Relaxed point defects in Ho2ZnTe2S2O14 (P-1)

Each is one defect in a periodic cell, named by the atoms that it adds and removes. Nearby atoms may have rearranged, and its site needn't be the most stable one. Unless it was free, the lattice is the bulk crystal's, which may come from another functional.

Te in place of one Zn atom (Ho8O56S8Te9Zn3, charge +3, atomic moments summing to 0.9 μB), loosely relaxed in r2SCAN:
84
Lattice="5.8618 7.7416 -0.0058 -6.9189 4.4245 -6.9795 -8.1479 3.351 6.9398" pbc="T T T"
Te -3.674 10.475 -5.874
O -2.022 11.468 -5.317
S -7.425 7.147 -5.169
O -6.657 8.382 -5.187
O -1.535 8.445 -5.236
O -3.688 7.375 -4.956
O -1.6 6.369 -4.166
O -4.328 10.042 -4.203
O 0.916 10.011 -4.213
O -6.853 6.296 -4.11
Ho -5.748 11.833 -3.607
Ho -6.315 4.009 -3.471
Ho 0.012 8.045 -3.352
Ho -5.128 8.088 -3.29
O -9.89 5.804 -2.899
O -4.697 5.706 -2.846
O -6.521 9.862 -2.755
O -1.289 9.845 -2.72
O -7.877 4.737 -2.001
O -2.542 4.865 -2.012
O -7.271 12.568 -1.997
O -4.595 3.633 -1.754
O -8.842 8.427 -1.829
O -3.584 8.384 -1.765
O 1.635 8.398 -1.795
O -4.218 11.505 -1.773
S -3.444 12.755 -1.779
S -3.973 4.996 -1.746
S 1.205 4.997 -1.745
Te -2.873 1.757 -1.187
O -6.261 7.78 -1.178
O -1.003 7.774 -1.162
O -11.484 7.857 -1.223
O 4.225 7.856 -1.175
Te -7.35 9.344 -1.149
Te -2.104 9.318 -1.093
O -9.45 5.74 -0.504
O -4.193 5.681 -0.48
O 1.086 5.694 -0.451
O -8.904 13.491 -0.515
Zn -9.821 7.767 -0.074
Zn 0.614 7.746 0.027
Zn -4.604 7.756 -0.025
O -10.291 9.82 0.404
O -5.012 9.831 0.432
O -0.302 2.022 0.468
O 0.243 9.773 0.456
Te -7.102 6.194 1.045
Te -1.855 6.17 1.101
O -13.431 7.656 1.127
O -8.203 7.739 1.114
O -2.946 7.733 1.129
Te -6.332 13.755 1.138
O 2.279 7.657 1.176
S -5.762 2.759 1.731
O -4.988 4.009 1.725
O -10.841 7.115 1.747
O -5.622 7.128 1.716
S -10.41 10.516 1.697
S -5.233 10.517 1.698
O -4.61 11.879 1.706
O -0.364 7.086 1.781
O -1.935 2.945 1.949
O -6.664 10.648 1.963
O -1.329 10.776 1.954
O -7.916 5.667 2.672
O -2.685 5.651 2.707
O -4.509 9.807 2.797
O 0.684 9.71 2.851
Ho -4.077 7.425 3.242
Ho -9.217 7.468 3.304
Ho -2.892 11.503 3.424
Ho -3.458 3.68 3.56
O -7.604 9.145 4.118
O -2.353 9.218 4.063
O -10.121 5.503 4.165
O -4.878 5.472 4.155
O -5.517 8.139 4.909
O -2.55 7.132 5.139
S -1.781 8.366 5.122
O -7.67 7.069 5.188
O -7.183 4.047 5.27
Te -5.532 5.039 5.825
Te -2.287 11.091 6.933

Te in place of one Zn atom (Ho8O56S8Te9Zn3, charge +1, atomic moments summing to 0.7 μB), loosely relaxed in r2SCAN:
84
Lattice="5.8618 7.7416 -0.0058 -6.9189 4.4245 -6.9795 -8.1479 3.351 6.9398" pbc="T T T"
Te -6.906 4.429 -6.974
Te -3.609 10.467 -5.853
S -2.283 7.145 -5.204
O -2.069 11.424 -5.194
O -1.596 8.444 -5.137
O -3.719 7.317 -4.959
O -6.768 6.34 -4.398
O -4.352 9.992 -4.222
O 0.954 9.955 -4.166
O -1.622 6.347 -4.127
Ho -6.32 4.03 -3.565
Ho -5.717 11.806 -3.632
Ho -5.206 8.072 -3.344
Ho 0.021 8.056 -3.338
O -9.968 5.8 -2.867
O -4.74 5.764 -2.857
O -6.509 9.873 -2.712
O -1.294 9.871 -2.717
O -7.204 12.519 -2.151
O -7.843 4.87 -2.096
O -2.619 4.835 -2.039
O -9.328 11.361 -1.964
O -4.731 3.701 -1.767
S -9.275 5.029 -1.797
S -4.045 5.018 -1.763
O -8.847 8.406 -1.808
O -3.609 8.387 -1.796
O 1.58 8.433 -1.772
O -4.091 11.465 -1.8
S -8.611 12.632 -1.762
Te -2.868 1.766 -1.189
O -6.273 7.778 -1.178
O -1.026 7.781 -1.17
O -11.493 7.896 -1.231
O 4.144 7.949 -1.213
Te -7.366 9.341 -1.13
Te -2.133 9.327 -1.114
O -9.419 5.719 -0.508
O -4.217 5.706 -0.489
O 1.055 5.684 -0.48
O -8.643 13.015 -0.354
Zn -9.844 7.76 -0.055
Zn -4.608 7.757 -0.03
Zn 0.632 7.757 0.01
O -0.595 2.498 0.308
O -10.247 9.832 0.438
O -4.983 9.813 0.441
O 0.209 9.791 0.458
Te -7.078 6.188 1.061
Te -1.842 6.169 1.069
O -8.183 7.734 1.121
O -2.937 7.733 1.118
O -13.341 7.548 1.204
O 2.286 7.629 1.181
Te -6.33 13.732 1.163
S -0.597 2.882 1.716
O -5.111 4.044 1.747
O -10.775 7.066 1.732
O -5.6 7.131 1.739
S -5.167 10.493 1.718
S 0.06 10.486 1.743
O -4.498 11.819 1.732
O -0.365 7.108 1.758
O 0.117 4.157 1.903
O -6.594 10.657 1.994
O -1.375 10.661 2.024
O -1.995 2.983 2.135
O -7.914 5.647 2.667
O -2.699 5.64 2.652
O -4.461 9.75 2.808
O 0.733 9.713 2.824
Ho -9.227 7.449 3.301
Ho -3.998 7.444 3.284
Ho -2.88 11.481 3.522
Ho -3.496 3.708 3.584
O -10.142 5.542 4.144
O -7.588 9.157 4.089
O -4.848 5.531 4.161
O -2.415 9.177 4.336
O -5.477 8.208 4.907
O -7.123 4.106 5.109
O -7.588 7.062 5.104
S -6.913 8.368 5.162
Te -5.6 5.06 5.788

Te in place of one S atom (Ho8O56S7Te9Zn4, charge -2), loosely relaxed in r2SCAN:
84
Lattice="5.8618 7.7416 -0.0058 -6.9189 4.4245 -6.9795 -8.1479 3.351 6.9398" pbc="T T T"
Te -3.58 10.688 -5.91
S -7.45 7.147 -5.178
O -2.082 11.601 -5.199
O -3.588 7.508 -5.038
O -4.461 10.071 -4.378
O 0.904 10.01 -4.286
O -6.669 6.375 -4.158
O -1.608 6.398 -4.166
Ho -6.251 3.976 -3.579
Ho -5.687 11.888 -3.525
Ho -5.097 8.135 -3.404
Ho -0.002 8.092 -3.33
O -1.457 9.771 -3.066
O -4.541 5.787 -2.908
O -10.477 5.906 -2.726
O -6.493 9.843 -2.711
O -3.774 11.315 -2.081
O -2.417 4.972 -1.982
Te -8.722 5.257 -2.021
O -7.334 12.431 -1.999
O -4.419 3.672 -1.894
S -3.875 5.038 -1.804
O -8.859 8.389 -1.824
O 1.639 8.438 -1.825
O -3.668 8.474 -1.816
S 1.154 5.038 -1.735
O -7.118 4.12 -1.551
O -1.011 8.014 -1.27
Te -2.214 9.667 -1.34
O -6.275 7.747 -1.155
Te -2.769 1.64 -1.136
O -11.546 7.848 -1.136
Te -7.364 9.303 -1.134
O -4.165 5.686 -0.522
O 1 5.767 -0.476
O -8.83 13.555 -0.53
O -9.149 5.784 -0.256
Zn -4.528 7.787 -0.051
Zn -0.022 0.039 0.014
Zn -9.821 7.677 -0.034
Zn 0.5 7.861 -0.01
O -10.278 9.723 0.4
O 0.22 9.887 0.423
O -0.41 2.064 0.497
O -4.996 9.834 0.451
Te -6.431 13.922 1.05
Te -7.097 6.209 1.057
O -13.401 7.721 1.105
O 2.237 7.806 1.125
Te -1.852 6.177 1.167
O -2.978 7.701 1.221
O -8.146 7.809 1.186
O -9.498 11.715 1.53
S -10.329 10.519 1.629
S -5.183 10.51 1.74
S -0.031 10.56 1.693
O 0.106 4.046 1.788
O -5.082 4.053 1.793
O -10.839 7.122 1.773
O -0.364 7.121 1.79
O -5.593 7.152 1.756
O -1.465 10.873 1.824
O -4.498 11.815 1.77
O -6.613 10.673 1.993
O -1.949 2.824 2.164
O -7.915 5.699 2.696
O -2.667 5.617 2.767
O -4.512 9.738 2.832
O 0.414 9.732 2.833
Ho -4.081 7.403 3.316
Ho -9.235 7.454 3.298
Ho -3.616 3.604 3.632
Ho -2.862 11.495 3.562
O -7.626 9.152 4.086
O -2.355 9.168 4.06
O -10.058 5.522 4.211
O -4.892 5.473 4.251
O -5.566 8.168 4.946
O -7.187 4.065 5.181
O -7.718 7.109 5.213
O -2.659 7.166 5.244
S -1.817 8.37 5.2
O -3.943 11.18 5.75
Te -5.698 4.982 5.876

Te in place of one S atom (Ho8O56S7Te9Zn4, charge -1, atomic moments summing to 0.8 μB), loosely relaxed in r2SCAN:
84
Lattice="5.8618 7.7416 -0.0058 -6.9189 4.4245 -6.9795 -8.1479 3.351 6.9398" pbc="T T T"
Te -3.558 10.646 -5.896
S -7.465 7.151 -5.196
O -2.067 11.556 -5.18
O -3.606 7.478 -5.014
O -4.43 10.047 -4.35
O 0.927 9.998 -4.301
O -6.813 6.361 -4.096
O -1.595 6.41 -4.145
Ho -6.227 4.002 -3.635
Ho -5.71 11.853 -3.59
Ho -5.13 8.108 -3.404
Ho 0.062 8.078 -3.367
O -4.567 5.784 -2.927
O -10.383 5.953 -2.9
O -1.347 9.8 -2.919
O -6.511 9.843 -2.755
O -2.471 4.937 -1.979
O -3.9 11.315 -2.001
O -7.291 12.452 -2.023
O -4.508 3.68 -1.88
Te -8.877 5.21 -1.922
S -3.927 5.033 -1.805
O -8.841 8.389 -1.835
O -3.627 8.408 -1.818
O 1.623 8.427 -1.793
O -9.522 11.573 -1.759
O -7.127 4.474 -1.669
S 1.166 5.036 -1.728
Te -2.162 9.454 -1.257
O -6.26 7.776 -1.176
O -11.515 7.872 -1.166
O -1.028 7.878 -1.23
Te -7.356 9.328 -1.159
Te -2.763 1.626 -1.118
O -4.206 5.697 -0.53
O 1.015 5.762 -0.467
O -8.8 13.537 -0.535
O -9.297 5.821 -0.219
Zn -0.008 0.013 0.012
Zn -9.825 7.769 -0.002
Zn -4.577 7.761 -0.028
Zn 0.56 7.821 0
O -10.247 9.778 0.414
O -4.972 9.821 0.445
O 0.172 9.849 0.409
O -0.396 2.025 0.507
Te -6.399 13.922 1.041
Te -7.103 6.226 1.097
Te -1.863 6.179 1.13
O -13.391 7.711 1.105
O 2.262 7.77 1.148
O -2.964 7.724 1.17
O -8.145 7.824 1.205
O -9.538 11.762 1.604
S -10.337 10.536 1.665
S -5.163 10.505 1.727
S -0.044 10.532 1.688
O -5.085 4.021 1.765
O 0.189 4 1.772
O -5.583 7.144 1.765
O -0.367 7.101 1.763
O -10.84 7.151 1.789
O -1.473 10.868 1.826
O -4.481 11.81 1.758
O -6.598 10.668 1.972
O -1.969 2.946 2.054
O -7.909 5.712 2.73
O -2.675 5.662 2.748
O -4.505 9.738 2.831
O 0.403 9.7 2.818
Ho -4.062 7.441 3.33
Ho -9.251 7.46 3.328
Ho -3.586 3.701 3.589
Ho -2.856 11.491 3.57
O -7.613 9.153 4.094
O -2.341 9.166 4.058
O -10.076 5.508 4.218
O -4.897 5.503 4.23
O -5.554 8.166 4.955
O -7.178 4.055 5.178
O -7.713 7.111 5.223
S -1.78 8.367 5.187
O -3.942 11.166 5.761
Te -5.694 4.987 5.855

Te in place of one S atom (Ho8O56S7Te9Zn4, charge -3, atomic moments summing to 0.7 μB), loosely relaxed in r2SCAN:
84
Lattice="5.8618 7.7416 -0.0058 -6.9189 4.4245 -6.9795 -8.1479 3.351 6.9398" pbc="T T T"
Te -3.544 10.689 -5.974
O -5.257 4.394 -5.816
O -2.065 11.607 -5.226
S -7.48 7.145 -5.145
O -3.597 7.478 -5.049
O -4.391 10.066 -4.442
O 0.89 10.006 -4.304
O -6.692 6.351 -4.157
O -1.6 6.401 -4.182
Ho -6.24 3.984 -3.582
Ho -5.642 11.86 -3.559
Ho 0.009 8.081 -3.356
Ho -5.093 8.154 -3.364
O -1.429 9.777 -3.064
O -4.542 5.764 -2.921
O -10.487 5.839 -2.668
O -6.136 9.949 -2.648
O -3.68 11.304 -2.101
O -2.416 4.993 -1.976
Te -8.701 5.283 -1.976
O -7.38 12.354 -2.049
O -4.396 3.66 -1.892
O 1.642 8.437 -1.851
S -3.878 5.039 -1.803
O -8.971 8.121 -1.754
O -3.608 8.461 -1.803
S 1.134 5.03 -1.731
O -7.072 4.172 -1.546
O -6.311 7.777 -1.327
O -0.992 8.023 -1.29
Te -7.489 9.4 -1.335
Te -2.206 9.7 -1.334
Te -2.784 1.641 -1.137
O -11.618 7.804 -1.082
O -8.748 13.61 -0.559
O -4.188 5.694 -0.533
O 0.995 5.754 -0.468
O -9.146 5.686 -0.185
Zn -4.65 7.839 -0.1
Zn -0.016 0.074 0.021
Zn -9.806 7.635 0.002
Zn 0.488 7.857 -0.015
O -10.271 9.718 0.385
O 0.246 9.892 0.421
O -0.428 2.108 0.507
O -4.916 9.859 0.475
Te -6.448 13.937 1.032
Te -7.128 6.201 1.067
O 2.248 7.797 1.068
Te -1.885 6.188 1.163
O -3.029 7.69 1.202
O -8.195 7.763 1.26
O -9.522 11.725 1.515
S -10.337 10.514 1.615
S -5.872 2.832 1.693
O -5.62 7.175 1.743
O -5.073 4.07 1.781
O -10.854 7.114 1.783
O -0.381 7.128 1.774
S -5.164 10.503 1.761
O -1.448 10.87 1.816
O -4.493 11.816 1.83
O 0.052 4.056 1.869
O -6.598 10.655 1.987
O -1.982 2.787 2.194
O -7.887 5.669 2.731
O -2.67 5.623 2.786
O 0.442 9.745 2.828
O -4.517 9.726 2.869
Ho -9.237 7.442 3.302
Ho -4.11 7.391 3.294
Ho -2.857 11.5 3.563
Ho -3.632 3.537 3.691
O -2.285 9.249 4.032
O -7.641 9.152 4.098
O -10.052 5.531 4.226
O -4.874 5.447 4.277
O -5.591 8.141 4.943
O -7.217 4.116 5.207
O -7.752 7.11 5.223
S -1.818 8.416 5.17
O -2.778 7.306 5.253
O -3.944 11.186 5.755
Te -5.697 4.982 5.9

S in place of one O atom (Ho8O55S9Te8Zn4, charge +2), loosely relaxed in r2SCAN:
84
Lattice="5.8618 7.7416 -0.0058 -6.9189 4.4245 -6.9795 -8.1479 3.351 6.9398" pbc="T T T"
Zn -6.763 4.57 -6.941
O -5.216 4.368 -5.725
S -3.944 7.916 -5.515
S -7.471 7.186 -5.188
O -2.018 11.55 -5.225
O -6.767 8.475 -5.08
O -4.006 9.265 -4.633
O -6.891 6.363 -4.081
O -1.718 6.443 -4.108
O 0.966 10.051 -4.134
Ho -6.35 4.041 -3.604
Ho -5.862 11.946 -3.551
Ho 0.147 8.11 -3.275
Ho -5.343 7.994 -3.148
O -9.913 5.824 -2.922
O -4.683 5.757 -2.887
O -1.331 9.808 -2.803
O -6.484 9.91 -2.676
O -7.858 4.777 -2.056
O -2.637 4.722 -2.034
O -4.152 11.434 -1.983
O -7.314 12.582 -1.957
S -3.432 12.725 -1.862
S -4.054 4.996 -1.754
S 1.163 5.011 -1.762
O -8.827 8.428 -1.817
O -3.643 8.388 -1.772
O -4.815 3.734 -1.709
O 1.646 8.416 -1.658
O -9.496 11.565 -1.74
O -11.485 7.797 -1.277
O -1.024 7.787 -1.172
Te -2.136 9.328 -1.166
O -6.314 7.817 -1.085
Te -7.397 9.394 -1.083
Te -2.802 1.729 -1.036
O 4.061 7.805 -0.732
O -9.505 5.609 -0.547
O 1.047 5.725 -0.483
O -4.177 5.752 -0.512
O -8.926 13.58 -0.505
Zn -9.847 7.62 -0.099
Zn -4.594 7.797 0.03
Zn 0.581 7.717 0.071
O -10.135 9.71 0.4
O -5.016 9.837 0.429
O -0.309 2.115 0.498
O 0.301 9.74 0.468
Te 3.534 6.39 0.743
Te -7.087 6.188 1.066
Te -1.875 6.166 1.127
O -8.215 7.717 1.112
Te -6.446 13.877 1.146
O -2.954 7.728 1.172
O 2.213 7.549 1.391
S -10.133 10.541 1.589
O -9.253 11.697 1.57
S -5.742 2.769 1.705
O -4.968 4.013 1.682
O -10.781 7.053 1.728
O -5.616 7.132 1.742
S -5.15 10.529 1.714
O -4.425 11.814 1.713
O -0.396 7.104 1.805
O -1.315 10.778 1.882
O -1.996 2.953 1.959
O -6.569 10.734 2.007
O -7.905 5.663 2.689
O -2.664 5.659 2.751
O -4.482 9.747 2.802
O 0.662 9.753 2.873
Ho -9.266 7.391 3.328
Ho -4.061 7.425 3.312
Ho -2.794 11.425 3.444
Ho -3.458 3.697 3.567
O -4.905 5.441 4.108
O -7.649 9.143 4.082
O -2.403 9.172 4.081
O -10.008 5.339 4.314
O -5.56 8.154 4.892
O -7.213 3.992 5.145
O -7.711 7.084 5.191
S -1.831 8.407 5.229
Te -5.668 4.916 5.726

S in place of one O atom (Ho8O55S9Te8Zn4, charge +4), loosely relaxed in r2SCAN:
84
Lattice="5.8618 7.7416 -0.0058 -6.9189 4.4245 -6.9795 -8.1479 3.351 6.9398" pbc="T T T"
O -5.366 4.312 -5.681
S -7.406 7.16 -5.252
O -6.522 8.336 -5.281
O -2.192 11.261 -4.972
O -3.61 7.482 -4.865
O -6.873 6.344 -4.101
O -1.612 6.33 -4.083
O 0.867 10.046 -4.087
S -2.949 10.336 -3.796
Ho -6.225 4.181 -3.521
Ho -5.821 12.006 -3.503
Ho 0.085 8.019 -3.418
Ho -5.22 7.905 -3.335
O -1.663 9.807 -3.032
O -9.854 5.871 -2.927
O -6.345 9.877 -2.866
O -4.618 5.73 -2.819
O -7.933 4.66 -2.022
O -7.374 12.476 -1.958
O -2.613 4.624 -1.94
O -8.828 8.589 -1.905
S -9.316 5.1 -1.758
O -3.693 8.409 -1.766
O 0.374 3.803 -1.657
S -4.013 4.954 -1.674
S 1.192 5.006 -1.743
O 1.645 8.364 -1.706
O -4.831 3.725 -1.65
O -4.383 11.707 -1.63
O -11.467 7.849 -1.256
O -6.332 7.768 -1.261
O -0.972 7.852 -1.303
Te -7.291 9.422 -1.264
Te -2.815 1.656 -1.052
Te -2.268 9.112 -0.804
O 4.048 7.648 -0.654
O 1.19 5.785 -0.466
O -9.315 5.908 -0.537
O -8.949 13.555 -0.507
O -4.117 5.728 -0.445
Zn -4.773 7.702 -0.024
Zn 0.612 7.749 0.029
Zn -9.852 7.827 -0.037
O -4.958 9.768 0.429
O -0.427 1.951 0.493
O -10.358 9.741 0.484
O 0.338 9.715 0.46
Te 3.406 6.188 0.566
O -2.798 7.858 0.748
Te -1.788 6.149 1.036
Te -7.139 6.211 1.064
O -8.221 7.764 1.168
Te -6.496 13.87 1.192
O 2.21 7.35 1.396
O -4.899 3.995 1.642
O -4.35 11.783 1.647
S -5.695 2.773 1.686
O -5.601 7.133 1.71
S -10.367 10.48 1.744
S -5.113 10.522 1.68
O -9.519 11.68 1.658
O -10.874 7.074 1.817
O -0.39 7.151 1.755
O -1.271 10.802 1.829
O -6.534 10.779 1.934
O -1.876 3.135 1.968
O -2.747 5.834 2.583
O -7.896 5.69 2.712
O -4.497 9.753 2.812
O 0.675 9.763 2.872
Ho -9.278 7.409 3.317
Ho -4.12 7.46 3.334
Ho -2.746 11.422 3.409
Ho -3.439 3.739 3.555
O -4.872 5.465 4.1
O -7.542 9.153 4.095
O -2.391 9.169 4.062
O -9.983 5.259 4.336
O -5.536 8.056 4.96
O -7.161 4.032 5.103
O -2.69 7.153 5.237
S -1.878 8.371 5.216
Te -5.628 4.981 5.738
Zn -7.934 3.436 6.816

S in place of one O atom (Ho8O55S9Te8Zn4, charge -2), loosely relaxed in r2SCAN:
84
Lattice="5.8618 7.7416 -0.0058 -6.9189 4.4245 -6.9795 -8.1479 3.351 6.9398" pbc="T T T"
Zn -1.144 12.16 -6.905
S -4.67 8.167 -5.935
Te -3.521 10.388 -5.809
O -1.989 11.568 -5.164
S -2.277 7.022 -5.053
O -1.572 8.381 -5.083
O 0.844 10.102 -4.29
O -6.95 6.499 -4.097
O -4.097 10.224 -3.978
Ho -6.411 4.122 -3.642
Ho -5.662 11.813 -3.643
Ho 0.099 8.077 -3.44
Ho -5.093 8.193 -3.42
O -4.668 5.854 -2.951
O -9.962 5.759 -2.777
O -6.487 9.849 -2.75
O -1.224 9.88 -2.727
O -2.612 4.829 -2.111
O -7.906 4.722 -1.976
O -7.21 12.526 -2.042
S -4.036 5.056 -1.85
O -4.776 3.787 -1.835
O -8.814 8.413 -1.808
O -3.554 8.388 -1.794
O 1.645 8.426 -1.828
O -9.37 11.48 -1.783
S -3.457 12.743 -1.67
O -4.234 11.509 -1.56
Te -2.726 1.612 -1.183
O -11.452 7.741 -1.196
O -6.232 7.78 -1.153
O -0.971 7.787 -1.191
Te -7.322 9.33 -1.137
Te -2.059 9.334 -1.145
O -4.188 5.749 -0.568
O 0.938 5.784 -0.64
O -8.774 13.466 -0.508
O -9.371 5.785 -0.428
Zn -4.541 7.749 -0.021
Zn 0.68 7.719 -0.018
Zn -9.813 7.833 0.016
O -0.514 2.104 0.511
O -4.97 9.735 0.474
O -10.234 9.759 0.502
O 0.282 9.767 0.465
Te -7.032 6.136 1.065
Te -1.845 6.116 1.137
Te -12.307 6.224 1.067
O -8.112 7.691 1.117
O -13.369 7.796 1.071
O 2.197 7.541 1.222
O -2.946 7.691 1.204
S -5.06 10.505 1.715
S 0.104 10.47 1.737
O -4.215 11.706 1.666
S -0.817 2.743 1.799
O -5.04 4.012 1.751
O -0.379 7.05 1.814
O -10.806 7.117 1.765
O -5.55 7.053 1.753
O -0.448 4.161 1.857
O -6.462 10.877 1.927
O -2.27 2.65 2.031
O -1.33 10.68 1.967
O -7.849 5.611 2.676
O -2.715 5.587 2.728
O -9.345 9.63 2.757
O -4.523 9.717 2.862
O 0.715 9.696 2.856
Ho -9.17 7.428 3.284
Ho -4.026 7.371 3.36
Ho -2.802 11.427 3.597
Ho -3.517 3.66 3.656
O -7.352 9.11 3.907
O -10.065 5.479 4.139
O -2.354 9.112 4.094
O -4.845 5.428 4.25
O -5.458 8.1 4.997
O -7.669 7.107 5.087
S -6.897 8.368 5.107
O -7.146 3.957 5.18
S -1.715 8.332 5.199
O -3.9 11.181 5.706
Te -5.652 4.881 5.884

S in place of one O atom (Ho8O55S9Te8Zn4, charge +1, atomic moments summing to 0.8 μB), loosely relaxed in r2SCAN:
84
Lattice="5.8618 7.7416 -0.0058 -6.9189 4.4245 -6.9795 -8.1479 3.351 6.9398" pbc="T T T"
Zn -6.913 4.431 -6.945
Te -3.562 10.675 -5.914
O -5.259 4.378 -5.796
S -3.942 7.607 -5.631
S -7.464 7.172 -5.205
O -2.059 11.536 -5.185
O -4.357 9.996 -4.322
O 0.915 10.075 -4.187
O -6.877 6.395 -4.071
O -1.696 6.399 -4.149
Ho -6.359 4.083 -3.61
Ho -5.766 11.833 -3.614
Ho 0.145 8.133 -3.281
Ho -5.287 8.128 -3.226
O -9.914 5.777 -2.885
O -4.669 5.834 -2.897
O -1.321 9.84 -2.791
O -6.565 9.89 -2.694
O -7.86 4.758 -2.019
O -2.639 4.776 -2.039
O -7.254 12.541 -2.03
O -4.829 3.788 -1.761
S -4.06 5.043 -1.779
O -8.824 8.374 -1.817
O -3.62 8.41 -1.792
O -4.16 11.431 -1.841
O -9.431 11.521 -1.768
S -3.431 12.71 -1.8
S 1.157 5.009 -1.747
O 1.642 8.44 -1.719
O -11.472 7.762 -1.229
O -1.017 7.808 -1.18
Te -2.127 9.352 -1.157
Te -2.724 1.651 -1.097
O -6.272 7.814 -1.135
O 4.206 7.823 -1.118
Te -7.4 9.354 -1.082
O -9.469 5.634 -0.5
O 1.038 5.74 -0.48
O -4.191 5.764 -0.512
O -8.823 13.512 -0.519
Zn -9.807 7.607 -0.077
Zn -4.593 7.771 0.018
Zn 0.607 7.778 0.033
O -9.908 9.709 0.346
O -0.326 2.048 0.506
O -5.026 9.793 0.46
O 0.208 9.787 0.47
Te -7.063 6.136 1.123
Te -1.864 6.162 1.119
O -8.175 7.677 1.129
Te -6.463 13.907 1.111
O -2.948 7.722 1.175
O 2.245 7.771 1.234
S -10.12 10.49 1.549
O -9.377 11.738 1.611
S -5.775 2.765 1.745
O -4.994 4.013 1.728
O -10.812 7.105 1.713
S -5.155 10.507 1.733
O -4.406 11.774 1.722
O 0.17 4.035 1.813
O -5.589 7.095 1.77
O -0.37 7.086 1.778
O -1.985 2.958 1.964
O -6.577 10.75 2.004
O -1.333 10.785 1.988
O -7.893 5.65 2.744
O -2.664 5.639 2.737
O -4.523 9.723 2.838
O 0.687 9.717 2.858
Ho -9.276 7.394 3.328
Ho -4.039 7.42 3.341
Ho -3.447 3.662 3.561
Ho -2.871 11.425 3.561
O -7.635 9.141 4.085
O -2.378 9.138 4.078
O -4.855 5.427 4.176
O -10.086 5.459 4.198
O -5.57 8.112 4.917
O -7.176 3.963 5.159
O -7.739 7.092 5.216
S -1.76 8.364 5.196
Te -5.665 4.863 5.76

S in place of one O atom (Ho8O55S9Te8Zn4, charge -1, atomic moments summing to 0.7 μB), loosely relaxed in r2SCAN:
84
Lattice="5.8618 7.7416 -0.0058 -6.9189 4.4245 -6.9795 -8.1479 3.351 6.9398" pbc="T T T"
Zn -1.103 12.162 -6.956
O -5.274 4.388 -5.828
S -4.339 7.777 -5.764
Te -3.56 10.549 -5.786
O -1.409 8.403 -5.194
O -2.038 11.531 -5.174
O 0.88 10.085 -4.232
O -6.937 6.443 -4.066
O -4.294 10.218 -4.072
Ho -6.378 4.105 -3.625
Ho -5.737 11.87 -3.612
Ho 0.098 8.08 -3.385
Ho -5.225 8.217 -3.32
O -4.657 5.864 -2.931
O -9.941 5.773 -2.827
O -6.57 9.927 -2.701
O -1.269 9.858 -2.743
O -2.619 4.813 -2.076
O -7.901 4.717 -2.003
O -7.243 12.59 -2.018
O -4.798 3.8 -1.817
S -4.043 5.064 -1.826
O -8.822 8.395 -1.823
O -3.586 8.401 -1.795
O 1.64 8.422 -1.781
O -9.38 11.483 -1.805
S -3.452 12.741 -1.719
O -4.237 11.509 -1.638
Te -2.733 1.626 -1.15
O -11.468 7.756 -1.232
O -0.992 7.774 -1.182
O -6.261 7.813 -1.149
Te -2.086 9.326 -1.14
Te -7.381 9.351 -1.097
O 1.059 5.7 -0.476
O -9.387 5.759 -0.462
O -4.187 5.757 -0.543
O -8.864 13.476 -0.514
Zn 0.669 7.727 -0.01
Zn -9.833 7.754 -0.021
Zn -4.576 7.75 -0.011
O -9.95 9.755 0.389
O 0.243 9.773 0.45
O -0.41 2.067 0.52
O -4.998 9.747 0.467
Te -7.053 6.13 1.092
Te -1.833 6.135 1.115
O -8.141 7.676 1.135
Te -6.46 13.938 1.092
O -2.94 7.691 1.176
O 2.237 7.702 1.218
O -5.028 4.025 1.702
O -10.824 7.13 1.748
S -10.255 10.423 1.695
S -5.109 10.495 1.719
S 0.091 10.499 1.712
O -4.306 11.727 1.681
S -0.687 2.743 1.794
O -0.154 4.114 1.846
O -5.569 7.07 1.753
O -0.363 7.082 1.779
O -2.146 2.798 1.978
O -1.338 10.729 1.958
O -6.521 10.81 1.957
O -7.863 5.628 2.716
O -2.658 5.602 2.718
O -9.435 9.659 2.786
O 0.705 9.731 2.84
O -4.536 9.709 2.852
Ho -9.211 7.428 3.309
Ho -4.026 7.37 3.334
Ho -3.472 3.659 3.602
Ho -2.846 11.422 3.571
O -4.847 5.397 4.144
O -7.454 9.134 4.073
O -2.391 9.117 4.075
O -10.085 5.473 4.159
O -5.487 8.046 4.983
O -7.163 3.906 5.128
O -7.702 7.086 5.178
S -6.911 8.332 5.199
S -1.759 8.352 5.195
O -3.921 11.176 5.739
Te -5.678 4.874 5.765
